Relaxed point defects in CuGaTeSe (I212121)

Each is one defect in a periodic cell, named by the atoms that it adds and removes. Nearby atoms may have rearranged, and its site needn't be the most stable one. Unless it was free, the lattice is the bulk crystal's, which may come from another functional.

Cr in place of one Cu atom (CrCu11Ga12Se12Te12, charge -2, atomic moments summing to 3.9 μB), relaxed in r2SCAN+rVV10:
48
Lattice="-2.8944 -8.724 -5.7419 2.8944 -8.724 5.7419 -11.5778 0 0" pbc="T T T"
Cr -2.924 -7.244 -4.59
Ga -11.561 -10.208 -4.415
Ga -5.83 -10.205 -4.425
Cu -8.718 -7.257 -4.437
Te -1.517 -11.639 -2.893
Te -10.044 -8.745 -2.888
Te -7.313 -5.847 -2.859
Te -7.299 -11.664 -2.828
Te -4.307 -8.783 -2.836
Te -1.493 -5.805 -2.798
Ga -5.734 -13.112 -1.314
Ga -11.547 -13.033 -1.316
Cu -8.642 -10.155 -1.308
Cu -2.841 -10.182 -1.298
Ga -11.533 -7.291 -1.307
Ga -5.763 -7.267 -1.305
Cu -8.652 -4.357 -1.31
Cu -2.879 -4.337 -1.271
Se -1.58 -14.42 -0.075
Se -4.352 -17.392 0.01
Se -7.223 -14.562 -0.002
Se -4.35 -11.554 -0.001
Se -10.137 -11.533 0.013
Se -7.246 -8.719 0.013
Se -1.44 -8.748 0.006
Se -10.11 -5.774 0.001
Se -4.365 -5.75 0.015
Se -7.224 -2.941 -0.007
Se -1.431 -2.936 0.01
Ga -8.734 -13.105 1.29
Cu -5.834 -10.156 1.309
Cu -0.029 -10.143 1.338
Ga -8.708 -7.262 1.347
Ga -2.927 -7.272 1.295
Cu -0.013 -4.37 1.301
Cu -5.821 -4.348 1.339
Ga -2.974 -13.026 1.367
Te -7.157 -11.686 2.822
Te -1.376 -5.85 2.829
Te -1.371 -11.634 2.881
Te -4.404 -8.744 2.855
Te 1.399 -8.742 2.91
Te -7.172 -5.822 2.891
Ga -8.633 -10.243 4.397
Ga -2.875 -10.161 4.425
Cu -0.003 -7.283 4.423
Cu -5.714 -7.239 4.404
Se -7.13 -8.763 5.654

Cr in place of one Cu atom (CrCu11Ga12Se12Te12, charge +2, atomic moments summing to 2.5 μB), loosely relaxed in r2SCAN+rVV10:
48
Lattice="-2.8944 -8.724 -5.7419 2.8944 -8.724 5.7419 -11.5778 0 0" pbc="T T T"
Se -7.215 -8.724 -5.725
Cr -2.939 -7.282 -4.69
Cu -8.668 -7.262 -4.46
Ga -5.783 -10.224 -4.419
Ga -11.494 -10.255 -4.342
Te -7.313 -11.624 -2.85
Te -1.563 -11.619 -2.876
Te -4.264 -8.757 -2.856
Te -10.019 -8.717 -2.875
Te -7.339 -5.813 -2.865
Te -1.55 -5.819 -2.911
Ga -5.78 -13.088 -1.35
Ga -11.532 -13.003 -1.411
Ga -11.596 -7.316 -1.357
Cu -2.889 -10.168 -1.257
Cu -8.662 -10.144 -1.283
Ga -5.775 -7.219 -1.341
Cu -8.694 -4.372 -1.269
Cu -2.929 -4.377 -1.303
Se -7.233 -14.558 -0.014
Se -1.525 -14.346 -0.016
Se -10.117 -11.588 -0.011
Se -4.39 -11.573 0.001
Se -7.217 -8.7 -0.007
Se -1.462 -8.722 0.031
Se -10.16 -5.826 -0.022
Se -4.319 -5.813 0.032
Se -7.204 -2.953 -0.002
Se -1.44 -2.971 -0.022
Se -10.047 -0.144 -0.04
Ga -8.675 -13.073 1.286
Cu 0.015 -10.154 1.292
Cu -5.821 -10.145 1.314
Ga -8.683 -7.252 1.332
Cu -5.757 -4.36 1.318
Cu 0.01 -4.381 1.293
Ga -2.989 -12.955 1.428
Ga -2.895 -7.271 1.409
Te -7.141 -11.681 2.848
Te -1.349 -11.589 2.881
Te -4.453 -8.734 2.906
Te 1.369 -8.704 2.874
Te -7.146 -5.817 2.874
Te -1.327 -5.827 2.908
Ga -8.711 -10.25 4.324
Ga -2.893 -10.162 4.416
Cu -5.82 -7.271 4.47
Cu 0.065 -7.26 4.517

V in place of one Cu atom (Cu11Ga12Se12Te12V, charge +4, atomic moments summing to 1.8 μB), loosely relaxed in r2SCAN+rVV10:
48
Lattice="-2.8944 -8.724 -5.7419 2.8944 -8.724 5.7419 -11.5778 0 0" pbc="T T T"
V -2.91 -7.286 -4.583
Cu -8.647 -7.266 -4.463
Ga -11.5 -10.219 -4.355
Ga -5.817 -10.217 -4.422
Te -7.344 -11.638 -2.865
Te -1.565 -11.605 -2.885
Te -9.982 -8.726 -2.883
Te -7.359 -5.8 -2.86
Te -1.504 -5.813 -2.862
Te -4.301 -8.74 -2.841
Ga -5.774 -13.052 -1.361
Ga -11.538 -13.014 -1.423
Cu -8.689 -10.177 -1.274
Cu -2.856 -10.154 -1.259
Ga -11.544 -7.319 -1.328
Ga -5.839 -7.214 -1.286
Cu -8.705 -4.364 -1.27
Cu -2.917 -4.376 -1.279
Se -7.197 -14.547 -0.019
Se -1.499 -14.434 -0.036
Se -10.122 -11.619 -0.002
Se -4.357 -11.565 -0.01
Se -7.256 -8.732 0.018
Se -1.436 -8.729 0.024
Se -10.148 -5.81 0.002
Se -4.327 -5.808 0.021
Se -1.451 -2.962 -0.002
Se -7.225 -2.939 -0.018
Se -4.343 -0.01 -0.004
Ga -8.642 -13.073 1.298
Cu -5.799 -10.155 1.305
Cu 0.027 -10.172 1.284
Cu -5.783 -4.357 1.271
Cu 0.015 -4.373 1.291
Ga -2.966 -12.979 1.406
Ga -8.701 -7.253 1.368
Ga -2.882 -7.265 1.387
Te -7.136 -11.653 2.866
Te -1.321 -11.63 2.866
Te -4.441 -8.721 2.89
Te 1.321 -8.716 2.888
Te -7.132 -5.817 2.857
Te -1.322 -5.816 2.888
Ga -8.746 -10.238 4.331
Ga -2.885 -10.175 4.367
Cu -0.007 -7.267 4.489
Cu -5.793 -7.249 4.458
Se -7.184 -8.816 5.673

V in place of one Cu atom (Cu11Ga12Se12Te12V, charge +2, atomic moments summing to 1.7 μB), loosely relaxed in r2SCAN+rVV10:
48
Lattice="-2.8944 -8.724 -5.7419 2.8944 -8.724 5.7419 -11.5778 0 0" pbc="T T T"
Se -7.227 -8.727 -5.729
V -2.904 -7.315 -4.619
Cu -8.67 -7.26 -4.463
Ga -5.804 -10.23 -4.431
Ga -11.5 -10.241 -4.331
Te -7.316 -11.618 -2.853
Te -1.571 -11.619 -2.882
Te -10.018 -8.708 -2.87
Te -4.291 -8.731 -2.856
Te -7.343 -5.813 -2.864
Te -1.532 -5.822 -2.879
Ga -5.778 -13.088 -1.361
Ga -11.535 -13.011 -1.414
Cu -2.879 -10.16 -1.263
Cu -8.665 -10.144 -1.279
Ga -11.578 -7.323 -1.32
Ga -5.806 -7.196 -1.295
Cu -8.699 -4.369 -1.271
Cu -2.924 -4.362 -1.287
Se -10.057 -0.121 -0.079
Se -7.228 -14.547 -0.011
Se -1.488 -14.426 -0.015
Se -10.121 -11.598 -0.015
Se -4.359 -11.597 -0.01
Se -7.218 -8.709 0.008
Se -1.468 -8.72 0.034
Se -10.146 -5.828 -0.008
Se -4.315 -5.801 0.033
Se -1.434 -2.953 -0.02
Se -7.221 -2.934 -0.018
Ga -8.676 -13.072 1.293
Cu -5.797 -10.165 1.296
Cu 0.007 -10.171 1.286
Cu 0.007 -4.381 1.284
Cu -5.771 -4.336 1.294
Ga -2.964 -12.984 1.431
Ga -8.683 -7.261 1.352
Ga -2.895 -7.265 1.414
Te -7.138 -11.674 2.842
Te -1.347 -11.598 2.887
Te -4.454 -8.731 2.89
Te 1.347 -8.708 2.866
Te -7.14 -5.8 2.858
Te -1.326 -5.822 2.903
Ga -8.728 -10.248 4.297
Ga -2.899 -10.157 4.401
Cu -5.798 -7.244 4.447
Cu 0.03 -7.271 4.499

V in place of one Cu atom (Cu11Ga12Se12Te12V, atomic moments summing to 3.1 μB), loosely relaxed in r2SCAN+rVV10:
48
Lattice="-2.8944 -8.724 -5.7419 2.8944 -8.724 5.7419 -11.5778 0 0" pbc="T T T"
Se -7.237 -8.736 -5.72
V -2.913 -7.261 -4.721
Ga -11.507 -10.242 -4.385
Ga -5.78 -10.185 -4.375
Cu -8.671 -7.256 -4.447
Te -7.325 -11.615 -2.857
Te -1.541 -11.599 -2.872
Te -10.035 -8.719 -2.872
Te -4.247 -8.712 -2.851
Te -7.317 -5.814 -2.861
Te -1.547 -5.828 -2.854
Ga -5.79 -13.072 -1.352
Ga -11.559 -13.044 -1.396
Cu -8.684 -10.155 -1.275
Cu -2.891 -10.158 -1.266
Ga -11.569 -7.281 -1.339
Ga -5.79 -7.259 -1.325
Cu -8.677 -4.374 -1.274
Cu -2.903 -4.367 -1.269
Se -1.572 -14.384 -0.082
Se -7.228 -14.539 0
Se -10.118 -11.634 -0.005
Se -4.408 -11.559 -0.005
Se -7.264 -8.702 0.023
Se -1.439 -8.728 0.021
Se -10.139 -5.808 0.018
Se -4.311 -5.834 0.021
Se -7.183 -2.954 -0.019
Se -1.446 -2.92 0.01
Ga -8.692 -13.103 1.346
Cu 0.012 -10.184 1.287
Cu -5.844 -10.147 1.321
Cu -5.735 -4.364 1.287
Cu 0.001 -4.356 1.312
Ga -2.976 -12.984 1.377
Ga -8.698 -7.254 1.373
Ga -2.882 -7.285 1.383
Te -7.152 -11.672 2.871
Te -1.343 -11.629 2.879
Te -4.428 -8.734 2.881
Te 1.353 -8.731 2.877
Te -7.132 -5.799 2.856
Te -1.355 -5.82 2.895
Ga -8.696 -10.221 4.355
Ga -2.875 -10.183 4.386
Cu -5.777 -7.237 4.442
Cu 0.003 -7.299 4.473
Se -7.12 -8.843 5.649

V in place of one Cu atom (Cu11Ga12Se12Te12V, charge -2, atomic moments summing to 3.2 μB), loosely relaxed in r2SCAN+rVV10:
48
Lattice="-2.8944 -8.724 -5.7419 2.8944 -8.724 5.7419 -11.5778 0 0" pbc="T T T"
Cu -8.622 -7.225 -4.513
Ga -11.584 -10.295 -4.299
Ga -5.726 -10.211 -4.339
Te -10.066 -8.653 -2.967
Te -4.151 -8.687 -2.973
Te -7.301 -11.625 -2.85
Te -1.701 -5.904 -2.852
Te -7.351 -5.832 -2.806
Te -1.429 -11.76 -2.705
Cu -8.466 -9.865 -1.455
Ga -11.639 -7.279 -1.398
Ga -5.682 -7.281 -1.413
Ga -5.743 -13.084 -1.346
Cu -2.927 -10.191 -1.345
Cu -8.809 -4.391 -1.299
Cu -2.914 -4.348 -1.249
Ga -11.31 -12.83 -0.867
Se -7.175 -14.509 -0.036
Se -4.331 -11.63 0.021
Se -9.937 -10.975 0.019
Se -1.502 -8.719 0.005
Se -7.089 -8.649 0.024
Se -10.165 -5.899 0.013
Se -4.364 -5.804 0.036
Se -7.291 -3.03 0.015
Se -1.414 -2.988 0.047
Se -10.056 -0.175 -0.038
Se -4.423 -0.16 0.045
V -10.747 -15.079 0.133
Se -1.725 -14.71 0.06
Ga -9.061 -13.086 1.03
Cu -5.867 -10.288 1.349
Ga -2.924 -13.148 1.371
Cu -0.032 -9.985 1.411
Ga -8.643 -7.283 1.394
Ga -2.946 -7.287 1.365
Cu -5.812 -4.385 1.374
Cu 0.078 -4.39 1.354
Te -7.319 -11.814 2.772
Te -1.341 -11.644 2.836
Te -1.38 -5.85 2.848
Te -4.446 -8.817 2.872
Te 1.387 -8.657 3.019
Te -7.185 -5.843 2.977
Ga -8.667 -10.293 4.359
Ga -2.939 -10.301 4.397
Cu -0.235 -7.363 4.498
Cu -5.701 -7.304 4.459

V in place of one Cu atom (Cu11Ga12Se12Te12V, charge -4, atomic moments summing to 3.1 μB), loosely relaxed in r2SCAN+rVV10:
48
Lattice="-2.8944 -8.724 -5.7419 2.8944 -8.724 5.7419 -11.5778 0 0" pbc="T T T"
Se -12.077 -8.165 -5.271
V -2.757 -7.495 -4.663
Ga -5.88 -10.296 -4.376
Cu -8.708 -7.369 -4.313
Te -13.05 -11.528 -2.973
Te -4.341 -8.754 -2.886
Te -1.51 -5.808 -2.859
Te -7.377 -11.646 -2.757
Te -10.032 -8.895 -2.774
Te -7.389 -5.789 -2.837
Ga -11.717 -13.021 -1.362
Ga -5.674 -13.017 -1.362
Ga -11.424 -7.28 -1.43
Cu -2.826 -10.118 -1.35
Ga -5.859 -7.283 -1.331
Cu -2.982 -4.418 -1.316
Cu -8.716 -4.17 -1.33
Cu -8.652 -10.12 -1.114
Ga -11.745 -0.844 -0.521
Se -7.028 -14.515 -0.057
Se -1.524 -14.64 0
Se -10.1 -11.73 -0.001
Se -4.272 -11.546 -0.024
Se -1.379 -8.704 -0.042
Se -4.341 -5.886 0.02
Se -10.128 -5.737 -0.003
Se -1.609 -2.986 0.014
Se -7.114 -2.927 0.023
Se -4.371 -0.048 0.015
Se -7.197 -8.701 0.132
Ga -9.538 -1.899 0.174
Cu 0.04 -10.212 1.211
Ga -8.541 -13.113 1.324
Ga -2.932 -13.116 1.345
Ga -2.849 -7.331 1.338
Cu -5.718 -4.409 1.319
Cu -0.054 -4.297 1.336
Cu -5.821 -10.32 1.358
Ga -8.794 -7.266 1.379
Te -1.346 -11.649 2.802
Te -4.419 -8.761 2.835
Te -7.242 -5.765 2.843
Te -7.366 -11.53 2.928
Te 1.373 -8.812 2.855
Te -1.347 -5.84 2.857
Cu -5.626 -7.048 4.249
Ga -2.893 -10.235 4.375
Cu -0.044 -7.374 4.396

V in place of one Cu atom (Cu11Ga12Se12Te12V, charge -3, atomic moments summing to 2.5 μB), loosely relaxed in r2SCAN+rVV10:
48
Lattice="-2.8944 -8.724 -5.7419 2.8944 -8.724 5.7419 -11.5778 0 0" pbc="T T T"
Cu -8.443 -7.289 -4.533
Ga -5.711 -10.267 -4.308
Ga -11.6 -10.221 -4.333
Te -10.05 -8.605 -3.018
Te -4.158 -8.727 -2.923
Te -1.443 -11.706 -2.759
Te -7.317 -11.647 -2.812
Te -1.791 -5.992 -2.808
Te -7.342 -5.831 -2.773
Cu -8.448 -9.804 -1.487
Ga -5.702 -13.121 -1.364
Ga -11.657 -7.273 -1.425
Ga -5.665 -7.261 -1.387
Cu -2.926 -10.205 -1.304
Cu -8.838 -4.378 -1.327
Cu -2.923 -4.35 -1.242
Ga -11.416 -12.672 -0.763
Se -10.081 -0.09 -0.058
Se -6.987 -14.599 -0.037
Se -4.32 -11.658 0.029
Se -9.958 -10.856 -0.008
Se -1.517 -8.702 0.022
Se -7.073 -8.636 0.041
Se -10.145 -5.922 -0.006
Se -7.33 -3.012 0.005
Se -1.394 -2.994 0.03
Se -4.37 -0.256 0.008
V -10.814 -14.957 0.107
Se -4.396 -5.762 0.087
Se -1.774 -14.97 0.28
Ga -9.099 -13.15 0.839
Ga -2.907 -13.201 1.35
Cu 0.115 -4.388 1.31
Cu -5.868 -10.311 1.364
Cu -0.054 -9.955 1.421
Ga -8.62 -7.26 1.422
Ga -2.953 -7.265 1.369
Cu -5.886 -4.352 1.407
Te -7.371 -11.854 2.725
Te -1.337 -11.664 2.809
Te -1.329 -5.848 2.817
Te -4.451 -8.812 2.875
Te 1.399 -8.657 3.012
Te -7.226 -5.793 3.049
Ga -8.64 -10.287 4.332
Ga -2.947 -10.338 4.368
Cu -0.238 -7.378 4.485
Cu -5.672 -7.249 4.471

V in place of one Cu atom (Cu11Ga12Se12Te12V, charge -1, atomic moments summing to 3.7 μB), loosely relaxed in r2SCAN+rVV10:
48
Lattice="-2.8944 -8.724 -5.7419 2.8944 -8.724 5.7419 -11.5778 0 0" pbc="T T T"
Se -7.258 -8.75 -5.717
V -2.765 -7.146 -4.699
Ga -11.521 -10.248 -4.406
Cu -8.679 -7.257 -4.44
Ga -5.795 -10.187 -4.343
Te -4.21 -8.663 -2.955
Te -1.517 -11.612 -2.852
Te -10.057 -8.721 -2.873
Te -7.302 -5.826 -2.866
Te -7.348 -11.648 -2.839
Te -1.524 -5.755 -2.788
Ga -5.767 -7.302 -1.355
Ga -11.573 -13.091 -1.332
Ga -5.792 -13.082 -1.338
Cu -8.704 -10.166 -1.281
Cu -2.905 -10.113 -1.331
Ga -11.559 -7.258 -1.325
Cu -8.682 -4.394 -1.29
Cu -2.93 -4.323 -1.233
Se -1.593 -14.45 -0.071
Se -7.233 -14.552 0.005
Se -10.132 -11.632 0.013
Se -4.399 -11.535 -0.045
Se -7.272 -8.72 0.008
Se -1.443 -8.729 0.01
Se -10.126 -5.801 0.045
Se -4.331 -5.838 0.008
Se -7.187 -2.969 -0.037
Se -1.456 -2.92 0.044
Ga -8.7 -13.111 1.348
Ga -2.981 -12.992 1.338
Cu 0.009 -10.168 1.301
Cu -5.826 -10.133 1.308
Cu -5.756 -4.377 1.281
Cu 0 -4.349 1.334
Ga -8.69 -7.265 1.381
Ga -2.88 -7.271 1.36
Te -7.127 -11.674 2.838
Te -1.359 -11.631 2.867
Te -4.425 -8.715 2.872
Te 1.378 -8.748 2.899
Te -7.143 -5.799 2.866
Te -1.36 -5.828 2.89
Ga -8.67 -10.259 4.38
Ga -2.886 -10.185 4.378
Cu -5.789 -7.231 4.445
Cu -0.03 -7.33 4.461
Se -7.133 -8.833 5.652

V in place of one Cu atom (Cu11Ga12Se12Te12V, charge +1, atomic moments summing to 2.5 μB), loosely relaxed in r2SCAN+rVV10:
48
Lattice="-2.8944 -8.724 -5.7419 2.8944 -8.724 5.7419 -11.5778 0 0" pbc="T T T"
Se -7.22 -8.728 -5.722
V -2.907 -7.281 -4.785
Cu -8.67 -7.256 -4.464
Ga -5.784 -10.218 -4.409
Ga -11.451 -10.297 -4.33
Te -7.313 -11.621 -2.856
Te -1.558 -11.613 -2.88
Te -10.007 -8.717 -2.871
Te -4.256 -8.718 -2.898
Te -7.344 -5.803 -2.869
Te -1.542 -5.834 -2.905
Ga -5.783 -13.086 -1.359
Ga -11.561 -12.999 -1.384
Ga -11.586 -7.31 -1.358
Ga -5.779 -7.229 -1.354
Cu -8.66 -10.148 -1.276
Cu -2.888 -10.142 -1.277
Cu -8.698 -4.375 -1.267
Cu -2.922 -4.382 -1.301
Se -7.234 -14.543 -0.01
Se -1.581 -14.318 -0.011
Se -10.114 -11.594 0.002
Se -4.401 -11.548 -0.02
Se -7.225 -8.686 -0.002
Se -1.448 -8.726 0.029
Se -10.157 -5.83 -0.009
Se -4.317 -5.832 0.024
Se -7.178 -2.975 -0.012
Se -1.449 -2.964 -0.017
Se -10.001 -0.213 -0.042
Ga -8.68 -13.083 1.318
Cu 0.022 -10.153 1.307
Cu -5.826 -10.134 1.315
Cu -5.744 -4.38 1.318
Cu 0.003 -4.379 1.297
Ga -3.017 -12.921 1.43
Ga -8.688 -7.254 1.353
Ga -2.896 -7.288 1.399
Te -7.139 -11.677 2.849
Te -1.351 -11.593 2.888
Te -4.452 -8.723 2.909
Te 1.371 -8.705 2.901
Te -7.158 -5.806 2.893
Te -1.344 -5.831 2.898
Ga -8.703 -10.267 4.332
Ga -2.888 -10.16 4.406
Cu -5.834 -7.266 4.486
Cu 0.038 -7.254 4.51

Pt in place of one Cu atom (Cu31Ga32PtSe32Te32, charge -1), relaxed in r2SCAN+rVV10:
128
Lattice="-11.5778 0 11.4838 11.5778 0 11.4838 0 11.632 11.4838" pbc="T T T"
Ga -2.896 1.414 4.367
Ga 2.88 1.495 4.374
Cu -0.034 4.385 4.486
Se 1.447 0.009 5.736
Se -1.465 2.898 5.738
Ga -0.008 1.453 7.09
Te -4.265 2.912 8.613
Te 1.525 2.91 8.611
Te -1.548 5.816 8.614
Ga -5.796 4.359 10.141
Ga -0.007 4.366 10.128
Ga 5.78 4.369 10.126
Cu 8.639 1.424 10.188
Cu -8.659 1.48 10.176
Cu -2.9 1.456 10.193
Cu 2.886 1.452 10.193
Cu -2.896 7.284 10.206
Cu 2.89 7.267 10.186
Ga 0.019 10.189 10.155
Se -10.079 0.005 11.435
Se -7.237 2.913 11.496
Se -1.454 2.908 11.484
Se 4.332 2.906 11.479
Se -4.341 5.819 11.485
Se 1.443 5.819 11.483
Se -1.452 8.734 11.493
Cu -5.793 1.447 12.78
Cu -0.005 1.453 12.777
Cu 5.781 1.46 12.784
Ga 2.891 4.362 12.844
Cu -0.003 7.278 12.78
Ga -2.899 4.363 12.854
Te -7.176 0.01 14.345
Te 7.157 2.903 14.345
Te 1.356 8.736 14.347
Te -1.365 0.002 14.352
Te 4.423 0.003 14.357
Te -4.441 2.901 14.357
Te 1.351 2.902 14.355
Te -10.232 2.964 14.394
Te -7.13 5.841 14.362
Te -1.36 5.824 14.358
Te 4.427 5.817 14.356
Te -4.455 8.708 14.365
Te -1.341 11.619 14.364
Ga -2.901 1.453 15.877
Ga 2.887 1.452 15.879
Cu -5.793 4.367 15.943
Cu -0.006 4.363 15.942
Cu 5.792 4.352 15.93
Ga -8.685 7.265 15.877
Ga -2.906 7.274 15.877
Ga 2.882 7.279 15.86
Ga 8.673 7.271 15.863
Cu -5.802 10.177 15.944
Cu -0.006 10.182 15.946
Cu 5.766 10.195 15.932
Se -7.225 2.912 17.238
Se -1.451 2.905 17.229
Se 4.337 2.909 17.227
Se -10.136 5.816 17.232
Se -4.342 5.809 17.231
Se 1.446 5.819 17.221
Se 7.228 5.813 17.223
Se -7.246 8.725 17.232
Se -1.453 8.729 17.22
Se 4.337 8.725 17.223
Se -4.36 11.625 17.232
Cu -8.689 4.357 18.517
Cu -2.895 4.361 18.526
Cu 2.886 4.361 18.52
Cu 8.678 4.361 18.52
Cu -2.899 10.179 18.514
Cu 2.888 10.183 18.514
Ga -0.01 1.448 18.606
Ga 5.781 1.442 18.587
Ga -5.79 1.462 18.59
Ga -5.794 7.267 18.584
Ga -0.014 7.271 18.577
Ga 5.782 7.268 18.588
Te -4.257 2.912 20.1
Te 1.526 2.919 20.099
Te -7.335 5.81 20.086
Te -1.533 5.819 20.086
Te 4.245 5.809 20.098
Te -10.053 8.721 20.09
Te -4.253 8.726 20.085
Te 1.53 8.728 20.089
Te 7.317 8.73 20.1
Te -7.329 11.624 20.094
Te -1.543 11.627 20.093
Te 4.25 11.626 20.096
Ga -0.025 4.349 21.636
Ga -5.791 10.168 21.606
Ga -0.007 10.175 21.609
Ga 5.782 10.18 21.627
Cu -2.9 7.269 21.669
Cu 2.876 7.264 21.68
Se -1.503 2.906 22.917
Se -4.364 5.834 22.957
Se 1.442 5.805 22.973
Se -7.223 8.703 22.954
Se -1.454 8.716 22.965
Se 4.326 8.716 22.966
Se -4.345 11.63 22.961
Se 1.441 11.627 22.968
Se 7.222 11.622 22.987
Pt 0.032 1.485 24.232
Ga -2.899 4.359 24.292
Cu -5.794 7.269 24.268
Cu -0.008 7.259 24.262
Cu 5.788 7.276 24.253
Ga -8.685 10.179 24.291
Ga -2.901 10.174 24.325
Ga 2.884 10.169 24.338
Ga 2.888 4.362 24.361
Ga 8.688 10.181 24.373
Te -1.376 5.813 25.834
Te -4.447 8.73 25.838
Te 1.344 8.712 25.843
Cu -0.009 10.178 27.425
Se -1.458 8.722 28.709
Se -4.348 11.627 28.711
Se 1.438 11.629 28.714
Cu -2.898 10.179 30.007
Cu 2.886 10.175 30.008
Ga 0.001 7.271 30.07
Te -1.542 11.616 31.593

Pt in place of one Cu atom (Cu31Ga32PtSe32Te32, atomic moments summing to 0.8 μB), relaxed in r2SCAN+rVV10:
128
Lattice="-11.5778 0 11.4838 11.5778 0 11.4838 0 11.632 11.4838" pbc="T T T"
Te -1.297 0.02 2.821
Ga -2.87 1.468 4.356
Ga 2.895 1.468 4.394
Cu -0.045 4.412 4.499
Se -4.33 0.011 5.722
Se 1.446 0.003 5.743
Se -1.458 2.914 5.753
Ga 0 1.456 7.105
Te -7.341 0.006 8.619
Te -1.543 0.001 8.611
Te 4.248 0 8.609
Te -4.259 2.917 8.617
Te 1.537 2.918 8.61
Te -1.544 5.821 8.611
Ga -5.805 4.361 10.136
Ga -0.006 4.367 10.126
Ga 5.781 4.371 10.122
Ga -0.016 10.135 10.096
Cu -8.727 1.444 10.223
Cu 8.644 1.441 10.169
Cu -2.9 1.458 10.196
Cu 2.891 1.458 10.194
Cu -2.911 7.27 10.197
Cu 2.89 7.264 10.182
Se -4.346 0.002 11.481
Se 1.445 0.003 11.48
Se 7.226 0.003 11.479
Se -7.258 2.902 11.49
Se -1.45 2.909 11.479
Se 4.339 2.911 11.477
Se -4.352 5.814 11.486
Se 1.446 5.82 11.478
Se -1.453 8.711 11.476
Cu -5.794 1.455 12.774
Cu -0.002 1.456 12.773
Cu 5.787 1.463 12.774
Ga -2.899 4.36 12.845
Ga 2.894 4.365 12.841
Cu 0 7.271 12.775
Te -7.167 0.013 14.341
Te -1.36 0.006 14.349
Te 4.43 0.01 14.348
Te 1.352 2.906 14.348
Te 7.153 2.912 14.339
Te -1.36 5.822 14.349
Te -4.422 8.747 14.35
Te -4.442 2.905 14.351
Te -10.206 2.986 14.445
Te -7.135 5.838 14.355
Te 4.435 5.817 14.352
Te 1.363 8.707 14.356
Ga -2.902 1.453 15.869
Ga 2.891 1.457 15.868
Cu -5.794 4.366 15.938
Cu -0.004 4.364 15.935
Cu 5.792 4.358 15.934
Ga -8.685 7.277 15.867
Ga -2.898 7.278 15.862
Ga 2.896 7.261 15.877
Ga 8.672 7.277 15.865
Cu -5.787 10.19 15.934
Cu 0.005 10.187 15.928
Cu 5.77 10.193 15.932
Se 1.444 -0.001 17.219
Se -7.223 2.907 17.235
Se -1.45 2.908 17.219
Se 4.34 2.911 17.223
Se -10.127 5.828 17.231
Se -4.342 5.821 17.214
Se 1.443 5.81 17.227
Se 7.23 5.818 17.221
Se -7.231 8.737 17.216
Se -1.446 8.742 17.208
Se 4.339 8.726 17.223
Cu -8.682 4.361 18.512
Cu -2.896 4.367 18.506
Cu 2.888 4.355 18.523
Cu 8.673 4.372 18.524
Cu -2.891 10.191 18.507
Cu 2.893 10.179 18.518
Ga -5.785 1.456 18.587
Ga -0.005 1.45 18.583
Ga 5.791 1.46 18.583
Ga -5.788 7.277 18.578
Ga 0.002 7.281 18.579
Ga 5.784 7.269 18.587
Te -4.257 2.924 20.083
Te 1.519 2.911 20.099
Te -7.329 5.816 20.079
Te -1.542 5.822 20.076
Te 4.242 5.811 20.095
Te -10.035 8.715 20.069
Te -4.251 8.743 20.078
Te 1.537 8.731 20.097
Te 7.32 8.73 20.093
Ga -0.024 4.364 21.615
Ga -5.789 10.179 21.61
Ga -0.005 10.181 21.612
Ga 5.779 10.177 21.612
Cu -2.897 7.28 21.663
Cu 2.883 7.267 21.683
Se -1.528 2.923 22.925
Se -4.358 5.841 22.948
Se -7.213 8.69 22.946
Se -10.098 11.516 22.937
Se 1.435 5.809 22.968
Se -1.453 8.723 22.961
Se 4.333 8.721 22.965
Pt 0.132 1.507 24.188
Ga -2.914 4.391 24.305
Ga 2.887 4.374 24.343
Cu -5.784 7.268 24.268
Cu -0.003 7.273 24.257
Cu 5.797 7.288 24.26
Ga -8.645 10.12 24.33
Ga -2.898 10.178 24.326
Ga 2.891 10.179 24.328
Ga 8.697 10.192 24.31
Te -1.369 5.827 25.828
Te -4.445 8.732 25.836
Te 1.349 8.722 25.834
Cu -0.007 10.181 27.42
Se -1.455 8.727 28.704
Se -4.347 11.629 28.705
Cu -2.899 10.179 30
Cu 2.9 10.186 29.995
Ga -0.004 7.271 30.061
Te -1.542 11.627 31.578
